Relaxed structures from a DFT study of the gas-phase reaction HfCpCl3 + B(OH)(OSiH3)2 → Hf(OB(OSiH3)2)CpCl2 + HCl; second reactant: a molecular model of boron's hydroxyl, surface modeled: silica

They can include metastable forms and fragments. Learned potentials proposed many of the starting structures.

The reactants' complex (1 B, 5 C, 3 Cl, 12 H, 1 Hf, 3 O and 2 Si atoms, singlet), relaxed in ωB97X-D3(BJ):
27
pbc="F F F"
Hf 0.085 -1.295 -1.146
C 1.804 -1.108 -2.898
H 1.883 -1.945 -3.591
C 2.491 -0.977 -1.664
H 3.2 -1.69 -1.247
C 2.059 0.227 -1.052
H 2.373 0.603 -0.08
C 1.105 0.839 -1.903
H 0.567 1.764 -1.698
C 0.947 0.014 -3.046
H 0.257 0.183 -3.872
Cl -1.892 0.014 -0.639
Cl -1.111 -2.525 -2.784
Cl 0.71 -3.328 -0.003
O 0.397 -0.703 1.128
H 0.269 -1.548 1.585
B -0.277 0.407 1.682
O 0.181 1.619 1.296
Si -0.577 3.09 1.469
H -0.281 3.643 2.813
H -0.007 3.971 0.423
H -2.038 2.94 1.284
O -1.248 0.242 2.615
Si -2.472 -0.869 2.783
H -3.711 -0.341 2.176
H -2.653 -1.085 4.237
H -2.062 -2.14 2.13
